Relaxed crystal structures

Ni9Si (P-1), relaxed in r2SCAN:
{"group": "P-1", "cell": {"a": 4.252, "b": 4.914, "c": 5.489, "alpha": 77.07, "beta": 97.38, "gamma": 73.29}, "sites": [["Si", "1a", 0, 0, 0], ["Ni", "1c", 0, 0.5, 0], ["Ni", "2i", 0.4001, 0.1993, 0.8016], ["Ni", "2i", 0.2018, 0.0989, 0.3955], ["Ni", "2i", 0.8008, 0.3995, 0.5998], ["Ni", "2i", 0.6071, 0.2965, 0.2005]]}
